Relaxed structures: R-3m CdCl2(0001) on P-3m1 Ge2Sb2Te5(0001)

9 cells of CdCl2(0001) on 7 of Ge2Sb2Te5(0001), with [2-1-10] along [5-4-10]; the film is strained by −2.5% and −2.5% in the plane and +2.8% along its normal. The learned potential PET-MAD placed the film on the substrate, for up to three pairs of terminations. DFT then relaxed up to 6 Å on each side of the interface, with the rest of the substrate held and the rest of the film rigid, and the same atoms of each slab alone.

The interface (36 Cd, 72 Cl, 28 Ge, 28 Sb and 70 Te atoms), relaxed in r2SCAN+rVV10:
234
Lattice="-2.1216 11.0243 0 -8.4865 -7.3495 0 0 0 69.12" pbc="T T F"
Te -8.483 -2.448 6.668
Te -4.24 -2.448 6.668
Te -6.362 1.227 6.668
Te -2.118 1.227 6.668
Te -8.483 4.902 6.668
Te -4.24 4.902 6.668
Te -2.118 8.577 6.668
Sb -8.481 -7.346 8.374
Sb -6.359 -3.671 8.374
Sb -8.481 0.004 8.374
Sb -4.238 0.004 8.374
Sb -6.359 3.679 8.374
Sb -2.116 3.679 8.374
Sb -4.238 7.353 8.374
Te -8.485 -4.897 10.39
Te -6.363 -1.223 10.39
Te -2.12 -1.223 10.39
Te -8.485 2.452 10.39
Te -4.241 2.452 10.39
Te -6.363 6.127 10.39
Te -2.12 6.127 10.39
Ge -8.486 -2.45 12.049
Ge -4.243 -2.45 12.049
Ge -6.365 1.225 12.049
Ge -2.122 1.225 12.049
Ge -8.486 4.9 12.049
Ge -4.243 4.9 12.049
Ge -2.122 8.575 12.049
Te -6.365 -3.675 13.768
Te -8.486 0 13.768
Te -4.243 0 13.768
Te 0 0 13.768
Te -6.365 3.675 13.768
Te -2.122 3.675 13.768
Te -4.243 7.349 13.768
Ge -8.486 -4.9 15.487
Ge -6.365 -1.225 15.487
Ge -2.122 -1.225 15.487
Ge -8.486 2.45 15.487
Ge -4.243 2.45 15.487
Ge -6.365 6.125 15.487
Ge -2.122 6.125 15.487
Te -8.486 -2.45 17.146
Te -4.243 -2.45 17.146
Te -6.365 1.225 17.146
Te -2.122 1.225 17.146
Te -8.486 4.9 17.146
Te -4.243 4.9 17.146
Te -2.122 8.575 17.146
Sb -6.365 -3.675 19.175
Sb -8.486 0 19.175
Sb -4.243 0 19.175
Sb 0 0 19.175
Sb -6.365 3.675 19.175
Sb -2.122 3.675 19.175
Sb -4.243 7.349 19.175
Te -8.486 -4.9 20.878
Te -6.365 -1.225 20.878
Te -2.122 -1.225 20.878
Te -8.486 2.45 20.878
Te -4.243 2.45 20.878
Te -6.365 6.125 20.878
Te -2.122 6.125 20.878
Te -8.486 -2.45 23.988
Te -4.243 -2.45 23.988
Te -6.365 1.225 23.988
Te -2.122 1.225 23.988
Te -8.486 4.9 23.988
Te -4.243 4.9 23.988
Te -2.122 8.575 23.988
Sb -6.365 -3.675 25.691
Sb -8.486 0 25.691
Sb -4.243 0 25.691
Sb 0 0 25.691
Sb -6.365 3.675 25.691
Sb -2.122 3.675 25.691
Sb -4.243 7.349 25.691
Te -8.486 -4.9 27.72
Te -6.365 -1.225 27.72
Te -2.122 -1.225 27.72
Te -8.486 2.45 27.72
Te -4.243 2.45 27.72
Te -6.365 6.125 27.72
Te -2.122 6.125 27.72
Ge -8.486 -2.45 29.38
Ge -4.243 -2.45 29.38
Ge -6.365 1.225 29.38
Ge -2.122 1.225 29.38
Ge -8.486 4.9 29.38
Ge -4.243 4.9 29.38
Ge -2.122 8.575 29.38
Te -6.365 -3.675 31.098
Te -8.486 0 31.098
Te -4.243 0 31.098
Te 0 0 31.098
Te -6.365 3.675 31.098
Te -2.122 3.675 31.098
Te -4.243 7.349 31.098
Ge -8.486 -4.9 32.817
Ge -6.365 -1.225 32.817
Ge -2.122 -1.225 32.817
Ge -8.486 2.45 32.817
Ge -4.243 2.45 32.817
Ge -6.365 6.125 32.817
Ge -2.122 6.125 32.817
Te -8.488 -2.453 34.474
Te -4.243 -2.451 34.49
Te -6.368 1.224 34.49
Te -2.124 1.225 34.468
Te -8.492 4.898 34.474
Te -4.25 4.9 34.489
Te -2.126 8.568 34.488
Sb -6.363 -3.683 36.494
Sb -8.487 -0.01 36.483
Sb -4.235 0 36.487
Sb -0.007 -0.002 36.492
Sb -6.369 3.679 36.49
Sb -2.119 3.674 36.495
Sb -4.244 7.346 36.509
Te -8.491 -4.903 38.201
Te -6.343 -1.23 38.173
Te -2.115 -1.219 38.202
Te -8.513 2.439 38.174
Te -4.248 2.475 38.181
Te -6.379 6.132 38.203
Te -2.121 6.104 38.197
Cl -6.377 -4.671 41.597
Cl -3.588 -2.235 41.601
Cl -0.722 0.217 41.597
Cl -1.453 3.916 41.595
Cl -4.957 5.107 41.604
Cl -2.138 7.614 41.623
Cl -7.126 -0.968 41.689
Cl -4.295 1.406 41.668
Cl -7.759 2.668 41.693
Cd -8.512 -5.077 43.052
Cd -5.695 -2.635 43.106
Cd -9.243 -1.402 43.124
Cd -2.845 -0.202 43.097
Cd -9.918 2.283 43.125
Cd -3.557 3.477 43.095
Cd -7.082 4.731 43.114
Cd -4.269 7.168 43.067
Cd -6.388 1.037 43.224
Cl -7.816 -3.057 44.582
Cl -4.955 -0.624 44.626
Cl -8.542 0.635 44.641
Cl -2.131 1.854 44.571
Cl -5.659 3.11 44.627
Cl -9.223 4.334 44.585
Cl -2.871 5.536 44.582
Cl -6.378 6.764 44.582
Cl -3.569 9.201 44.584
Cl -8.511 -5.085 47.584
Cl -5.683 -2.635 47.584
Cl -9.219 -1.41 47.584
Cl -2.854 -0.186 47.584
Cl -6.39 1.039 47.584
Cl -9.926 2.264 47.584
Cl -3.561 3.489 47.584
Cl -7.097 4.714 47.584
Cl -4.268 7.164 47.584
Cd -7.804 -3.045 49.075
Cd -4.975 -0.595 49.075
Cd -8.511 0.63 49.075
Cd -2.146 1.855 49.075
Cd -5.682 3.08 49.075
Cd -9.218 4.305 49.075
Cd -2.853 5.53 49.075
Cd -6.389 6.755 49.075
Cd -3.56 9.204 49.075
Cl -6.389 -4.678 50.565
Cl -3.56 -2.228 50.565
Cl -7.096 -1.003 50.565
Cl -0.731 0.222 50.565
Cl -4.267 1.447 50.565
Cl -7.803 2.672 50.565
Cl -1.438 3.896 50.565
Cl -4.974 5.121 50.565
Cl -2.146 7.571 50.565
Cl -7.804 -3.044 53.538
Cl -4.975 -0.594 53.538
Cl -8.511 0.631 53.538
Cl -2.147 1.856 53.538
Cl -5.683 3.081 53.538
Cl -9.219 4.306 53.538
Cl -2.854 5.531 53.538
Cl -6.39 6.756 53.538
Cl -3.561 9.206 53.538
Cd -6.389 -4.678 55.029
Cd -3.56 -2.228 55.029
Cd -7.096 -1.003 55.029
Cd -0.732 0.222 55.029
Cd -4.268 1.447 55.029
Cd -7.804 2.672 55.029
Cd -1.439 3.897 55.029
Cd -4.975 5.122 55.029
Cd -2.146 7.571 55.029
Cl -8.511 -5.086 56.519
Cl -5.682 -2.637 56.519
Cl -9.218 -1.412 56.519
Cl -2.853 -0.187 56.519
Cl -6.389 1.038 56.519
Cl -9.925 2.263 56.519
Cl -3.56 3.488 56.519
Cl -7.096 4.713 56.519
Cl -4.267 7.163 56.519
Cl -6.391 -4.679 59.499
Cl -3.562 -2.229 59.499
Cl -7.098 -1.004 59.499
Cl -0.733 0.221 59.499
Cl -4.269 1.446 59.499
Cl -7.805 2.671 59.499
Cl -1.44 3.896 59.499
Cl -4.976 5.12 59.499
Cl -2.147 7.57 59.499
Cd -8.511 -5.089 60.985
Cd -5.682 -2.639 60.985
Cd -9.218 -1.414 60.985
Cd -2.853 -0.189 60.985
Cd -6.389 1.035 60.985
Cd -9.925 2.26 60.985
Cd -3.56 3.485 60.985
Cd -7.096 4.71 60.985
Cd -4.267 7.16 60.985
Cl -7.802 -3.049 62.478
Cl -4.974 -0.599 62.478
Cl -8.51 0.626 62.478
Cl -2.145 1.85 62.478
Cl -5.681 3.075 62.478
Cl -9.217 4.3 62.478
Cl -2.852 5.525 62.478
Cl -6.388 6.75 62.478
Cl -3.559 9.2 62.478

The strained slab of R-3m CdCl2(0001) alone (36 Cd and 72 Cl atoms), relaxed in r2SCAN+rVV10:
108
Lattice="-2.1216 11.0243 0 -8.4865 -7.3495 0 0 0 34.56" pbc="T T F"
Cl -6.393 -4.687 6.847
Cl -3.563 -2.234 6.844
Cl -7.099 -1.011 6.846
Cl -0.734 0.215 6.845
Cl -4.27 1.442 6.845
Cl -7.808 2.667 6.844
Cl -1.442 3.89 6.845
Cl -4.98 5.115 6.845
Cl -2.151 7.564 6.846
Cd -8.513 -5.091 8.34
Cd -5.684 -2.642 8.339
Cd -9.221 -1.416 8.339
Cd -2.856 -0.191 8.338
Cd -6.392 1.034 8.339
Cd -9.928 2.258 8.339
Cd -3.563 3.484 8.339
Cd -7.099 4.708 8.339
Cd -4.27 7.158 8.339
Cl -7.806 -3.048 9.826
Cl -4.977 -0.598 9.824
Cl -8.513 0.627 9.826
Cl -2.148 1.852 9.825
Cl -5.684 3.077 9.826
Cl -9.22 4.301 9.826
Cl -2.855 5.528 9.827
Cl -6.391 6.751 9.825
Cl -3.563 9.201 9.825
Cl -8.511 -5.091 12.822
Cl -5.683 -2.641 12.822
Cl -9.219 -1.416 12.822
Cl -2.854 -0.191 12.822
Cl -6.39 1.034 12.822
Cl -9.926 2.259 12.822
Cl -3.561 3.484 12.822
Cl -7.097 4.709 12.822
Cl -4.268 7.159 12.822
Cd -7.804 -3.05 14.314
Cd -4.975 -0.6 14.314
Cd -8.511 0.625 14.314
Cd -2.146 1.85 14.314
Cd -5.682 3.075 14.314
Cd -9.218 4.3 14.314
Cd -2.853 5.524 14.314
Cd -6.389 6.749 14.314
Cd -3.56 9.199 14.314
Cl -6.389 -4.683 15.804
Cl -3.56 -2.233 15.804
Cl -7.096 -1.008 15.804
Cl -0.731 0.216 15.804
Cl -4.267 1.441 15.804
Cl -7.803 2.666 15.804
Cl -1.439 3.891 15.804
Cl -4.975 5.116 15.804
Cl -2.146 7.566 15.804
Cl -7.804 -3.049 18.776
Cl -4.975 -0.599 18.776
Cl -8.511 0.626 18.776
Cl -2.147 1.851 18.776
Cl -5.683 3.076 18.776
Cl -9.219 4.301 18.776
Cl -2.854 5.526 18.776
Cl -6.39 6.75 18.776
Cl -3.561 9.2 18.776
Cd -6.389 -4.683 20.267
Cd -3.56 -2.233 20.267
Cd -7.096 -1.009 20.267
Cd -0.732 0.217 20.267
Cd -4.268 1.441 20.267
Cd -7.804 2.666 20.267
Cd -1.439 3.891 20.267
Cd -4.975 5.116 20.267
Cd -2.146 7.566 20.267
Cl -8.511 -5.092 21.758
Cl -5.682 -2.642 21.758
Cl -9.218 -1.417 21.758
Cl -2.853 -0.192 21.758
Cl -6.389 1.033 21.758
Cl -9.925 2.258 21.758
Cl -3.56 3.483 21.758
Cl -7.096 4.708 21.758
Cl -4.267 7.158 21.758
Cl -6.391 -4.684 24.738
Cl -3.562 -2.234 24.738
Cl -7.098 -1.009 24.738
Cl -0.733 0.216 24.738
Cl -4.269 1.44 24.738
Cl -7.805 2.665 24.738
Cl -1.44 3.89 24.738
Cl -4.976 5.115 24.738
Cl -2.147 7.565 24.738
Cd -8.511 -5.095 26.224
Cd -5.682 -2.645 26.224
Cd -9.218 -1.42 26.224
Cd -2.853 -0.195 26.224
Cd -6.389 1.03 26.224
Cd -9.925 2.255 26.224
Cd -3.56 3.48 26.224
Cd -7.096 4.705 26.224
Cd -4.268 7.155 26.224
Cl -7.803 -3.054 27.716
Cl -4.974 -0.605 27.716
Cl -8.51 0.62 27.716
Cl -2.145 1.845 27.716
Cl -5.681 3.07 27.716
Cl -9.217 4.295 27.716
Cl -2.852 5.52 27.716
Cl -6.388 6.745 27.716
Cl -3.559 9.195 27.716
